Relaxed point defects in AgSb2S3Cl (P21/m)

Each is one defect in a periodic cell, named by the atoms that it adds and removes. Nearby atoms may have rearranged, and its site needn't be the most stable one. Unless it was free, the lattice is the bulk crystal's, which may come from another functional.

One Cl vacancy (Ag8Cl7S24Sb16, charge -1), loosely relaxed in r2SCAN:
55
Lattice="7.7989 -7.833 0.015 -7.7989 -7.833 -0.015 -5.7768 0 -10.569" pbc="T T T"
Sb -7.385 -13.202 -10.125
Sb 0.434 -8.35 -10.115
Sb -7.341 -8.861 -9.978
Sb -7.352 -4.861 -10.026
Cl -2.819 -8.855 -9.594
Cl -2.821 -4.856 -9.562
Cl -10.785 -8.994 -9.462
Cl -2.979 -12.567 -9.448
S -5.822 -6.866 -9.171
S -5.786 -10.627 -9.065
S -5.787 -3.101 -9.069
S -5.722 -14.69 -8.981
S -7.964 -8.908 -6.928
S -7.986 -4.815 -6.87
Sb -1.975 -10.727 -6.811
S -0.212 -8.836 -6.827
Sb -2.122 -6.83 -6.765
S -0.234 -4.87 -6.808
Sb -1.977 -2.927 -6.812
Sb -9.975 -6.807 -6.749
Ag -5.994 -6.843 -6.501
Ag -5.993 -10.711 -6.368
Ag -5.952 -2.881 -6.397
Ag 1.713 -6.844 -6.309
S -4.03 -12.805 -6.18
S -4.056 -8.744 -6.162
S -4.06 -4.97 -6.164
S -4.02 -0.9 -6.171
S -1.729 -14.702 -4.335
Ag 0.281 -12.803 -4.289
S -1.816 -10.769 -4.318
Ag -7.526 -8.77 -4.306
S -1.804 -6.874 -4.317
S -1.81 -2.927 -4.325
Ag 0.273 -8.847 -4.22
Ag 0.258 -4.918 -4.229
Sb -3.811 -12.697 -3.732
S -5.583 -10.83 -3.748
S 2.24 -10.735 -3.731
Sb -3.62 -8.89 -3.728
Sb 4.083 -8.872 -3.721
Sb -3.678 -4.852 -3.723
S -5.686 -6.83 -3.579
S 2.122 -6.849 -3.607
S 0.01 -12.815 -1.495
S -0.022 -8.794 -1.5
S -0.014 -4.93 -1.499
S 0.017 -0.906 -1.513
Cl -2.795 -10.772 -1.125
Cl -2.926 -6.851 -1.078
Cl -2.782 -2.97 -1.134
Sb -6.169 -6.868 -1.046
Sb 1.446 -6.867 -0.805
Sb 1.654 -10.749 -0.3
Sb 1.675 -2.986 -0.3

One S vacancy (Ag8Cl8S23Sb16, charge +2), loosely relaxed in r2SCAN:
55
Lattice="7.7989 -7.833 0.015 -7.7989 -7.833 -0.015 -5.7768 0 -10.569" pbc="T T T"
Sb 0.405 -8.871 -10.135
Sb -7.369 -8.82 -10.14
Sb -7.277 -12.679 -10.05
Sb -7.302 -4.894 -9.836
Cl -2.953 -12.824 -9.477
Cl -10.793 -8.669 -9.441
Cl -2.934 -8.671 -9.42
Cl -2.881 -5.005 -9.423
S -5.831 -10.708 -9.204
S -5.864 -14.632 -9.091
S -5.743 -6.818 -9.101
S -5.839 -2.99 -9.138
S -7.943 -5.039 -7.136
S -8.107 -8.767 -6.975
Sb -9.837 -6.823 -6.88
Sb -2.12 -10.547 -6.791
Sb -2.149 -2.937 -6.796
Sb -2.052 -6.72 -6.705
Ag -5.89 -10.741 -6.574
S -0.224 -8.825 -6.615
S -0.224 -4.77 -6.649
Ag -6.049 -3.005 -6.49
Ag 1.851 -6.855 -6.423
Ag -6.077 -6.806 -6.285
S -4.214 -12.75 -6.169
S -3.992 -8.844 -6.156
S -4.254 -0.995 -6.162
S -3.982 -4.904 -6.112
Ag -7.382 -9.101 -4.595
S -1.696 -14.602 -4.399
Ag 0.409 -12.751 -4.415
S -1.773 -10.98 -4.336
S -1.906 -2.75 -4.295
S -1.781 -6.808 -4.238
Ag 0.138 -8.901 -4.094
Ag 0.174 -4.817 -4.116
Sb -3.448 -12.804 -3.875
Sb 3.995 -9.042 -3.764
Sb -3.795 -8.809 -3.651
S -5.519 -6.898 -3.684
S 2.072 -10.776 -3.597
Sb -3.656 -5.107 -3.642
S -5.676 -10.621 -3.534
S 0.155 -4.899 -1.555
S 0.013 -12.684 -1.509
S 0.093 -8.773 -1.522
S 0.005 -0.98 -1.492
Cl -2.933 -6.926 -1.142
Cl 5.048 -6.89 -1.062
Cl -2.858 -10.689 -1.005
Cl -2.88 -2.811 -1.048
Sb 1.521 -10.769 -0.87
Sb 1.523 -2.907 -0.933
Sb -6.062 -6.848 -0.305
Sb 1.826 -6.781 -0.286

One S vacancy (Ag8Cl8S23Sb16, charge -2), loosely relaxed in r2SCAN:
55
Lattice="7.7989 -7.833 0.015 -7.7989 -7.833 -0.015 -5.7768 0 -10.569" pbc="T T T"
Sb -7.283 -12.604 -10.132
Sb 0.532 -8.649 -9.906
Sb -7.446 -4.864 -9.861
Sb -7.315 -8.722 -9.817
Cl -2.896 -12.544 -9.702
Cl -10.727 -8.794 -9.593
Cl -2.909 -8.803 -9.561
Cl -2.908 -4.703 -9.537
S -5.716 -14.545 -9.191
S -5.688 -10.629 -9.212
S -5.779 -2.841 -9.055
S -6.007 -6.763 -8.919
S -7.917 -9.115 -7.174
S 0.047 -8.462 -6.857
S -0.31 -4.847 -6.891
Sb -2.048 -3.015 -6.926
Sb -2.152 -10.894 -6.84
Sb -1.932 -6.88 -6.844
Sb -9.98 -6.756 -6.817
S -7.98 -4.716 -6.846
S -3.854 -12.688 -6.42
Ag -6.063 -10.852 -6.372
Ag -5.924 -6.957 -6.326
Ag -6.013 -2.987 -6.329
S -4.028 -0.781 -6.27
S -4.127 -8.932 -6.156
S -4.109 -4.904 -6.223
Ag 1.831 -7.047 -5.6
S -9.337 -7.019 -4.477
S -1.778 -10.775 -4.378
Ag -7.419 -8.865 -4.423
S -1.967 -6.888 -4.359
S -1.753 -2.865 -4.426
Ag 0.157 -12.81 -4.214
Ag 0.234 -9.089 -4.198
Sb 4.321 -8.929 -3.874
Sb -3.686 -9.247 -3.767
Sb -3.829 -5.016 -3.798
S -5.692 -10.94 -3.723
S 2.295 -10.618 -3.721
S -5.715 -6.735 -3.655
Ag 0.211 -6.001 -3.668
Sb 2.912 -5.523 -3.462
S 0.081 -12.613 -1.535
S 0.151 -8.596 -1.535
S 0.047 -0.875 -1.459
S -0.063 -4.759 -1.324
Cl -2.787 -10.804 -1.161
Cl -2.758 -2.723 -1.14
Cl -2.796 -6.679 -1.019
Cl 5.066 -6.773 -0.943
Sb -6.235 -6.71 -0.763
Sb 1.658 -6.536 -0.845
Sb 1.728 -10.483 -0.622
Sb 1.614 -2.798 -0.474

One S vacancy (Ag8Cl8S23Sb16, charge +3, atomic moments summing to 0.8 μB), loosely relaxed in r2SCAN:
55
Lattice="7.7989 -7.833 0.015 -7.7989 -7.833 -0.015 -5.7768 0 -10.569" pbc="T T T"
Sb -7.384 -8.822 -10.171
Sb -7.295 -12.675 -10.058
Sb 0.421 -8.859 -10.131
Sb -7.278 -4.849 -10.006
Cl -2.947 -12.808 -9.477
Cl -10.777 -8.654 -9.444
Cl -2.939 -8.665 -9.419
Cl -2.883 -5.018 -9.39
S -5.82 -10.708 -9.215
S -5.827 -2.969 -9.167
S -5.857 -14.641 -9.121
S -5.792 -6.82 -9.14
S -8.072 -8.743 -6.975
S -7.97 -4.991 -7.015
Sb -9.814 -6.818 -6.838
Sb -2.109 -2.91 -6.792
Sb -2.046 -10.666 -6.738
Sb -2.028 -6.75 -6.662
Ag -5.869 -10.729 -6.571
S -0.194 -4.734 -6.621
S -0.17 -8.911 -6.505
Ag -6.008 -3.015 -6.517
Ag -5.972 -6.834 -6.423
Ag 1.866 -6.825 -6.441
S -4.205 -12.731 -6.192
S -3.968 -8.839 -6.178
S -3.972 -4.919 -6.173
S -4.274 -0.971 -6.2
Ag -7.385 -9.091 -4.578
S -1.771 -14.644 -4.353
Ag 0.356 -12.865 -4.328
S -1.815 -11.011 -4.27
S -1.933 -2.719 -4.293
S -1.775 -6.797 -4.226
Ag 0.098 -4.758 -4.083
Ag 0.047 -8.909 -4.01
Sb -3.516 -12.81 -3.85
Sb 3.962 -9.005 -3.792
Sb -3.811 -8.804 -3.678
S -5.553 -6.879 -3.733
Sb -3.739 -5.059 -3.687
S 2.087 -10.849 -3.644
S -5.688 -10.634 -3.558
S 0.014 -12.695 -1.502
S 0.12 -8.784 -1.512
S 0.128 -4.859 -1.535
S 0.015 -0.961 -1.492
Cl -2.882 -6.904 -1.152
Cl 5.035 -6.873 -1.069
Cl -2.869 -2.823 -1.074
Cl -2.852 -10.707 -1.043
Sb 1.536 -2.881 -0.894
Sb 1.525 -10.796 -0.834
Sb -6.05 -6.837 -0.314
Sb 1.858 -6.802 -0.254

One S vacancy (Ag8Cl8S23Sb16, charge -3, atomic moments summing to 0.6 μB), relaxed in r2SCAN:
55
Lattice="7.7989 -7.833 0.015 -7.7989 -7.833 -0.015 -5.7768 0 -10.569" pbc="T T T"
Sb -7.308 -12.619 -10.059
Sb -7.402 -4.861 -9.951
Sb 0.563 -8.665 -9.875
Cl -2.867 -12.552 -9.663
Sb -7.328 -8.739 -9.709
Cl -10.706 -8.783 -9.594
Cl -2.881 -8.847 -9.572
Cl -2.902 -4.699 -9.56
S -5.719 -14.537 -9.169
S -5.687 -10.653 -9.173
S -5.738 -2.83 -9.078
S -6.007 -6.766 -8.895
S -7.871 -9.094 -7.143
S -0.267 -4.9 -7.013
S -0.109 -8.575 -6.93
Sb -2.048 -6.882 -6.866
S -8.004 -4.679 -6.864
Sb -2.011 -3.015 -6.91
Sb -2.215 -10.926 -6.813
Sb -9.955 -6.754 -6.831
S -3.872 -12.768 -6.335
Ag -6.035 -10.96 -6.329
Ag -5.991 -6.883 -6.259
S -4.119 -8.841 -6.169
S -4.148 -4.829 -6.232
Ag -6.095 -2.928 -6.244
S -3.953 -0.787 -6.249
Ag 1.694 -7.201 -5.758
S -9.227 -7.044 -4.502
S -1.709 -2.928 -4.462
S -1.834 -10.755 -4.364
S -1.972 -6.802 -4.41
Ag -7.397 -8.905 -4.328
Ag 0.201 -12.726 -4.248
Ag 0.156 -9.097 -4.16
Sb 4.342 -8.72 -3.805
Ag 0.213 -5.917 -3.843
Sb -3.753 -4.859 -3.807
S -5.71 -10.754 -3.712
S 2.331 -10.501 -3.678
Sb -3.761 -9.188 -3.747
S -5.691 -6.601 -3.618
Sb 2.891 -5.984 -3.491
S 0.054 -12.612 -1.528
S 0.117 -8.637 -1.501
S 0.056 -0.859 -1.452
S 0.012 -4.803 -1.387
Cl -2.793 -10.784 -1.142
Cl -2.704 -2.787 -1.131
Cl -2.763 -6.641 -1.036
Cl 5.073 -6.762 -0.911
Sb 1.668 -6.675 -0.869
Sb -6.22 -6.7 -0.826
Sb 1.697 -10.534 -0.632
Sb 1.666 -2.819 -0.508

One Ag vacancy (Ag7Cl8S24Sb16, charge -1), relaxed in r2SCAN:
55
Lattice="7.7989 -7.833 0.015 -7.7989 -7.833 -0.015 -5.7768 0 -10.569" pbc="T T T"
Sb -7.436 -12.784 -10.174
Sb -7.395 -4.901 -10.019
Sb -7.281 -8.747 -9.864
Sb 0.507 -8.842 -9.709
Cl -10.736 -8.901 -9.585
Cl -3.005 -12.621 -9.462
Cl -2.926 -8.915 -9.543
Cl -2.93 -4.805 -9.461
S -5.802 -14.733 -9.12
S -5.808 -10.728 -9.09
S -5.746 -2.945 -9.09
S -5.86 -6.822 -9.047
S -0.185 -8.939 -7.125
S -7.968 -8.907 -6.996
Sb -2.118 -10.858 -6.856
S -8.055 -4.824 -6.928
S -0.323 -4.827 -6.892
Sb -2.029 -2.895 -6.858
Sb -10.092 -6.877 -6.771
Sb -2.261 -6.682 -6.846
Ag -6.024 -10.609 -6.287
Ag -6.162 -6.828 -6.301
S -4.03 -12.787 -6.174
S -4.088 -8.745 -6.198
S -4.054 -4.943 -6.193
S -4.076 -0.87 -6.123
Ag 1.408 -10.678 -5.989
Ag 0.949 -7.851 -5.231
Ag 0.66 -4.965 -4.597
S -1.709 -6.955 -4.452
S -1.688 -14.744 -4.378
S -1.757 -10.709 -4.399
S -1.727 -2.88 -4.379
Ag 0.251 -12.853 -4.295
Ag -7.419 -8.825 -4.281
Sb -3.505 -8.756 -3.816
Sb -3.636 -12.602 -3.731
S -5.522 -10.832 -3.664
S 2.338 -10.834 -3.666
Sb 4.285 -8.958 -3.718
Sb -3.748 -4.912 -3.714
S -5.607 -6.758 -3.594
S 2.201 -6.741 -3.437
S 0.03 -12.774 -1.487
S 0.018 -8.769 -1.456
S -0.03 -4.889 -1.482
S 0.076 -1.011 -1.516
Cl -2.775 -10.879 -1.117
Cl -2.846 -3.018 -1.115
Cl -2.84 -6.765 -1.002
Cl 4.947 -6.757 -1.013
Sb 1.517 -6.83 -0.886
Sb -6.297 -6.916 -0.722
Sb 1.624 -2.941 -0.542
Sb 1.663 -10.714 -0.399

One Sb vacancy (Ag8Cl8S24Sb15, charge -3), loosely relaxed in r2SCAN:
55
Lattice="7.7989 -7.833 0.015 -7.7989 -7.833 -0.015 -5.7768 0 -10.569" pbc="T T T"
Sb -7.321 -12.697 -10.109
Sb 0.45 -8.822 -10.141
Sb -7.18 -8.708 -10.015
Sb -7.177 -4.988 -10.02
Cl -2.865 -12.778 -9.51
Cl -2.933 -8.878 -9.515
Cl -10.68 -8.762 -9.521
Cl -2.941 -4.854 -9.523
S -5.81 -14.681 -9.183
S -5.753 -10.782 -9.112
S -5.756 -2.936 -9.135
S -5.847 -6.848 -8.968
Sb -1.974 -10.76 -6.778
S -7.963 -8.896 -6.776
Sb -9.826 -6.836 -6.803
S -7.961 -4.807 -6.766
Sb -2.003 -2.924 -6.793
S -0.134 -8.8 -6.732
Sb -1.961 -6.856 -6.743
S -0.141 -4.905 -6.745
Ag 1.856 -6.835 -6.576
Ag -5.953 -10.752 -6.464
Ag -5.928 -2.934 -6.496
Ag -5.963 -6.86 -6.371
S -3.958 -12.727 -6.302
S -3.961 -0.97 -6.312
S -4.022 -8.796 -6.23
S -4.029 -4.914 -6.234
S -1.841 -14.682 -4.334
S -1.878 -10.765 -4.3
S -1.853 -6.851 -4.291
S -1.887 -2.944 -4.324
Ag 0.13 -12.789 -4.117
Ag -7.702 -8.819 -4.13
Ag -0.004 -8.83 -3.961
S 2.069 -6.86 -3.953
Ag -0.017 -4.858 -3.966
Sb -3.907 -12.81 -3.831
S -5.677 -10.811 -3.803
S 2.105 -10.722 -3.803
Sb -3.795 -8.894 -3.797
Sb 3.883 -8.75 -3.823
Sb -3.843 -4.843 -3.793
S -5.728 -6.835 -3.697
S 0.065 -12.756 -1.458
S 0.075 -0.943 -1.47
S 0.203 -8.756 -1.363
S 0.204 -4.972 -1.375
Cl -2.791 -10.887 -1.123
Cl -2.669 -6.874 -1.094
Cl -2.779 -2.8 -1.149
Cl 4.917 -6.862 -0.985
Sb -6.208 -6.852 -0.648
Sb 1.681 -10.541 -0.478
Sb 1.696 -3.195 -0.484

One interstitial Cl atom (Ag8Cl9S24Sb16, charge +1), loosely relaxed in r2SCAN:
57
Lattice="7.7989 -7.833 0.015 -7.7989 -7.833 -0.015 -5.7768 0 -10.569" pbc="T T T"
Sb -4.375 -6.862 -10.423
Sb 0.537 -8.881 -10.151
Sb -7.225 -12.721 -10.112
Sb -7.502 -8.93 -9.886
Sb -7.491 -4.807 -9.778
Cl -2.918 -12.807 -9.569
Cl -10.727 -8.807 -9.582
Cl -2.776 -8.705 -9.387
S -5.699 -14.726 -9.27
Cl -2.821 -5.023 -9.33
S -5.729 -10.74 -9.114
S -5.744 -3.029 -9.123
S -6.463 -6.875 -8.647
Sb -9.718 -6.733 -6.871
S -7.974 -4.704 -6.91
Sb -1.954 -10.585 -6.777
S -7.971 -9.056 -6.828
Ag 2.142 -6.88 -6.849
Sb -1.931 -3.042 -6.779
S -0.068 -8.75 -6.697
Sb -1.891 -6.834 -6.668
S -0.029 -5.002 -6.657
Ag -5.892 -2.936 -6.463
S -3.842 -12.639 -6.422
Ag -5.909 -10.674 -6.392
S -3.878 -1.091 -6.438
Ag -5.97 -6.773 -6.154
S -4.003 -8.795 -6.141
S -4.036 -4.896 -6.141
S 2.177 -6.924 -4.501
S -1.656 -14.668 -4.437
S -1.78 -10.794 -4.313
S -1.817 -2.959 -4.309
Ag -7.57 -8.774 -4.199
S -1.814 -6.86 -4.175
Ag 0.183 -12.677 -4.126
Sb 4.03 -8.785 -3.954
Ag 0.212 -8.717 -3.95
Ag 0.176 -4.903 -3.968
Sb -3.706 -12.62 -3.944
S -5.666 -10.921 -3.689
S 2.156 -10.676 -3.707
Sb -3.738 -8.665 -3.699
Sb -3.749 -4.791 -3.713
S -5.623 -6.872 -3.622
Cl 2.71 -6.816 -1.899
S 0.219 -12.623 -1.454
S 0.219 -1.146 -1.487
S -0.012 -8.743 -1.286
S -0.056 -5.023 -1.283
Cl 5.628 -6.874 -1.171
Cl -2.78 -10.942 -1.093
Cl -2.811 -2.76 -1.123
Cl -2.884 -6.95 -0.996
Sb 1.596 -10.634 -0.65
Sb 1.578 -3.162 -0.741
Sb -5.901 -6.908 -0.51

One interstitial Cl atom (Ag8Cl9S24Sb16, charge -1), relaxed in r2SCAN:
57
Lattice="7.7989 -7.833 0.015 -7.7989 -7.833 -0.015 -5.7768 0 -10.569" pbc="T T T"
Sb -7.408 -12.665 -10.047
Sb 0.256 -8.839 -9.984
Sb -7.449 -5.045 -10.008
Cl -10.825 -8.878 -9.622
Cl -2.965 -8.88 -9.598
Sb -7.27 -8.849 -9.602
Cl -3.008 -4.746 -9.457
Cl -2.996 -12.955 -9.424
S 1.88 -6.953 -9.177
S -5.941 -2.925 -9.182
S -5.809 -10.859 -9.002
S -5.857 -6.863 -8.946
S -0.488 -8.806 -7.387
Sb -2.225 -10.603 -7.016
Sb -2.159 -6.739 -6.972
S -0.166 -5.032 -6.955
S -7.829 -8.908 -6.931
S -8.012 -4.788 -6.942
Sb -1.931 -2.884 -6.868
Sb -9.831 -6.626 -6.82
Ag 1.895 -6.714 -6.582
Ag -5.723 -2.907 -6.632
S -3.697 -1.025 -6.43
Ag -6.018 -10.825 -6.265
S -4.068 -8.789 -6.263
Ag -6.071 -6.602 -6.256
S -4.014 -12.893 -6.081
S -4.014 -4.788 -6.105
Cl 1.448 -8.738 -5.069
Ag 0.509 -12.088 -4.572
S -1.796 -10.757 -4.576
S -1.73 -6.876 -4.546
Ag 0.436 -5.265 -4.48
S -1.654 -2.878 -4.374
S -1.688 -14.773 -4.349
Ag -7.444 -8.743 -4.261
Sb 4.343 -8.849 -3.975
Sb -3.748 -8.808 -3.798
S -5.512 -10.774 -3.685
S -5.533 -6.878 -3.682
Sb -3.645 -12.629 -3.592
Sb -3.64 -5.007 -3.638
Ag -0.545 -8.856 -3.532
S 2.331 -11.119 -3.232
S 2.253 -6.438 -3.198
S 0.024 -1.017 -1.565
S -0.023 -12.751 -1.452
S -0.058 -4.973 -1.401
S 0.167 -8.852 -1.258
Cl -2.788 -10.798 -1.056
Cl 4.899 -6.796 -1.074
Cl -2.878 -3.064 -1.076
Cl -2.79 -6.914 -1.028
Sb 1.666 -6.781 -0.684
Sb 1.678 -10.9 -0.636
Sb -6.313 -6.939 -0.64
Sb 1.502 -2.944 -0.58

One interstitial S atom (Ag8Cl8S25Sb16, charge -2), loosely relaxed in r2SCAN:
57
Lattice="7.7989 -7.833 0.015 -7.7989 -7.833 -0.015 -5.7768 0 -10.569" pbc="T T T"
Sb -7.411 -12.843 -9.952
Sb -7.389 -8.672 -10.002
Sb -7.352 -4.878 -9.976
Sb 0.438 -8.795 -9.912
Cl -3.044 -12.596 -9.533
Cl -10.708 -8.894 -9.529
Cl -3.028 -8.903 -9.541
Cl -2.918 -4.806 -9.469
S -5.901 -10.751 -9.296
S -5.78 -14.693 -9.172
S -5.779 -6.818 -9.178
S -5.868 -2.921 -9.047
S -8.05 -8.395 -7.374
S -0.199 -5.305 -7.313
Ag -5.409 -10.777 -6.928
S -0.298 -8.808 -6.873
Sb -2.233 -6.952 -6.904
Sb -10.047 -6.746 -6.938
S -8.097 -4.907 -6.897
Sb -2.023 -10.79 -6.745
Sb -1.431 -2.914 -6.678
Ag -5.788 -2.956 -6.471
Ag 1.728 -6.761 -6.314
S 3.517 -8.679 -6.209
Ag -6.15 -7.079 -6.223
S -4.349 -5.107 -6.202
S -4.043 -12.721 -6
S -4.026 -8.819 -6.004
S -7.232 -10.745 -5.32
S -1.804 -14.856 -4.488
S -1.789 -6.653 -4.477
Ag 0.191 -12.89 -4.281
S -1.683 -10.778 -4.302
Ag 0.147 -8.704 -4.255
Ag 0.216 -5.103 -4.198
S -2.242 -2.965 -4.211
Ag -7.678 -8.646 -4.11
Sb 3.917 -8.878 -3.807
Sb -3.893 -4.899 -3.827
S 2.002 -10.741 -3.714
Sb -3.629 -12.732 -3.554
Sb -3.606 -8.87 -3.56
S -5.675 -7.137 -3.47
S 2.136 -6.595 -3.47
S -5.229 -10.767 -3.19
S 0.089 -12.792 -1.593
S 0.091 -8.724 -1.579
S 0.028 -4.852 -1.422
S 0.024 -1.016 -1.403
Cl 4.971 -6.969 -1.052
Cl -2.848 -6.695 -1.078
Cl -2.716 -10.764 -1.017
Cl -2.83 -2.928 -1.002
Sb -6.223 -6.874 -0.809
Sb 1.586 -6.826 -0.768
Sb 1.603 -10.777 -0.731
Sb 1.698 -2.931 -0.443

One interstitial Ag atom (Ag9Cl8S24Sb16, charge +1), relaxed in r2SCAN:
57
Lattice="7.7989 -7.833 0.015 -7.7989 -7.833 -0.015 -5.7768 0 -10.569" pbc="T T T"
Sb 0.331 -8.821 -10.406
Sb -7.417 -8.795 -10.108
Sb -7.278 -12.666 -9.766
Sb -7.263 -4.926 -9.761
Cl -2.839 -12.752 -9.612
Cl -2.842 -4.926 -9.623
Cl -10.746 -8.777 -9.49
Cl -2.845 -8.782 -9.479
S -5.734 -14.617 -9.169
S -5.705 -3.009 -9.195
S -5.748 -10.744 -9.11
S -5.725 -6.856 -9.126
Ag 1.919 -8.87 -7.486
S -7.909 -4.897 -7.194
S -0.119 -4.925 -7.161
S -7.972 -8.766 -6.982
Sb -2.241 -10.71 -6.869
Sb -9.866 -6.902 -6.898
Sb -2.181 -6.9 -6.886
Sb -2.11 -2.942 -6.865
S -0.394 -8.799 -6.703
S -3.997 -8.812 -6.262
S -4.035 -12.723 -6.24
Ag -6.328 -10.875 -6.155
S -3.983 -4.805 -6.225
S -3.821 -0.986 -6.223
Ag -6.441 -6.704 -6.019
Ag 1.514 -6.372 -5.971
Ag -6.312 -3.507 -5.908
S -1.722 -14.632 -4.441
S -1.765 -10.887 -4.431
S -1.743 -6.742 -4.438
S -1.665 -2.981 -4.448
Ag -7.648 -8.85 -4.282
Ag 0.157 -8.884 -4.148
Ag 0.126 -4.817 -4.026
Ag 0.041 -12.822 -3.948
Sb -3.619 -12.7 -3.818
Sb -3.732 -8.816 -3.769
Sb -3.547 -4.968 -3.793
S -5.529 -10.68 -3.693
Sb 4.003 -8.81 -3.699
S 2.233 -6.963 -3.674
S -5.457 -6.873 -3.714
S 2.232 -10.635 -3.61
S -7.654 -8.817 -1.578
S 0.054 -8.807 -1.481
S 0.171 -4.908 -1.474
S 0.162 -12.701 -1.434
Cl 5.058 -6.957 -1.171
Cl -2.775 -2.824 -1.181
Cl -2.766 -10.647 -1.084
Cl -2.766 -6.95 -1.113
Sb 1.583 -10.751 -0.634
Sb 1.626 -6.848 -0.583
Sb 1.656 -2.986 -0.644
Sb -6.093 -6.796 -0.533

One interstitial Ag atom (Ag9Cl8S24Sb16, charge +2, atomic moments summing to 0.8 μB), relaxed in r2SCAN:
57
Lattice="7.7989 -7.833 0.015 -7.7989 -7.833 -0.015 -5.7768 0 -10.569" pbc="T T T"
Sb 0.319 -8.8 -10.427
Sb -7.43 -8.776 -10.148
Sb -7.259 -12.66 -9.819
Sb -7.251 -4.909 -9.784
Cl -2.833 -12.701 -9.612
Cl -2.825 -4.913 -9.617
Cl -10.719 -8.766 -9.491
Cl -2.822 -8.793 -9.462
S -5.73 -14.6 -9.169
S -5.698 -2.996 -9.182
S -5.74 -10.74 -9.123
S -5.723 -6.844 -9.137
Ag 1.874 -8.828 -7.502
S -7.909 -4.915 -7.197
S -0.118 -4.898 -7.189
S -7.978 -8.76 -6.977
Sb -9.855 -6.954 -6.914
Sb -2.116 -2.975 -6.892
Sb -2.216 -10.762 -6.816
Sb -2.181 -6.941 -6.844
S -0.351 -8.819 -6.529
S -3.973 -8.819 -6.259
S -3.983 -4.86 -6.258
S -3.827 -0.999 -6.273
S -4.061 -12.67 -6.247
Ag -6.348 -11.005 -6.085
Ag -6.413 -6.771 -6.073
Ag 1.453 -6.357 -5.961
Ag -6.308 -3.518 -5.972
S -1.749 -14.621 -4.454
S -1.682 -2.983 -4.47
S -1.76 -10.917 -4.387
S -1.737 -6.717 -4.411
Ag -7.681 -8.862 -4.268
Ag 0.09 -12.854 -3.98
Ag 0.07 -8.848 -4.021
Ag 0.09 -4.801 -3.979
Sb -3.623 -12.725 -3.817
Sb -3.739 -8.811 -3.756
Sb -3.595 -4.947 -3.812
S -5.529 -10.635 -3.685
S 2.217 -10.641 -3.688
Sb 3.993 -8.821 -3.75
S 2.234 -6.959 -3.705
S -5.467 -6.856 -3.735
S -7.643 -8.796 -1.576
S 0.08 -8.794 -1.469
S 0.198 -4.891 -1.458
S 0.177 -12.696 -1.447
Cl 5.048 -6.954 -1.195
Cl -2.752 -2.808 -1.216
Cl -2.761 -10.632 -1.1
Cl -2.761 -6.936 -1.111
Sb 1.617 -10.765 -0.574
Sb 1.647 -6.836 -0.57
Sb 1.682 -2.965 -0.602
Sb -6.11 -6.797 -0.544

One interstitial Sb atom (Ag8Cl8S24Sb17, charge +3), loosely relaxed in r2SCAN:
57
Lattice="7.7989 -7.833 0.015 -7.7989 -7.833 -0.015 -5.7768 0 -10.569" pbc="T T T"
Sb -7.512 -12.532 -10.217
Sb -7.399 -4.854 -10.215
Sb 0.392 -8.779 -9.991
Cl -10.833 -8.664 -9.552
Sb -7.274 -8.669 -9.614
Cl -2.873 -8.62 -9.485
Cl -3.007 -12.869 -9.444
Cl -2.934 -4.767 -9.428
S -5.956 -14.622 -9.231
S -5.872 -2.86 -9.233
S -5.744 -6.707 -9.056
S -5.862 -10.661 -9.01
S -8.081 -4.946 -7.179
S -0.196 -8.867 -7.083
Sb -2.105 -10.816 -6.952
S -0.239 -4.83 -7.026
S -7.82 -8.614 -6.937
Sb -2.075 -7.047 -6.899
Ag 2.524 -6.852 -6.861
Sb -9.705 -6.844 -6.942
Sb -2.083 -3.199 -6.88
Ag -5.933 -3.503 -6.686
Ag -6.09 -10.88 -6.374
Ag -6.046 -6.7 -6.316
S -3.971 -12.64 -6.208
S -3.985 -8.824 -6.239
S -3.886 -4.924 -6.178
S 3.259 -9.051 -5.93
Ag 0.751 -5.399 -4.793
S -1.526 -11.05 -4.521
Sb 1.153 -8.812 -4.506
S -1.704 -14.722 -4.439
S -1.601 -6.769 -4.433
S -1.691 -2.916 -4.412
Ag -7.568 -8.871 -4.259
Ag 0.548 -12.588 -4.243
Sb -3.41 -12.806 -3.822
Sb -4.137 -8.84 -3.775
S -5.737 -10.702 -3.734
S -5.569 -6.744 -3.748
Sb -3.409 -5.132 -3.713
Sb 4.432 -9.009 -3.647
S 2.305 -6.794 -3.448
S 2.3 -10.736 -3.285
Ag -1.434 -8.995 -3.099
S 0.054 -4.866 -1.559
S 0.049 -12.55 -1.458
S -0.019 -0.942 -1.505
S 0.139 -8.704 -1.242
Cl -2.849 -6.742 -1.181
Cl -2.868 -10.695 -1.082
Cl 5.004 -6.64 -1.139
Cl -2.869 -2.975 -1.111
Sb 1.475 -2.88 -0.761
Sb 1.572 -10.712 -0.54
Sb 1.697 -6.724 -0.462
Sb -6.175 -6.849 -0.45
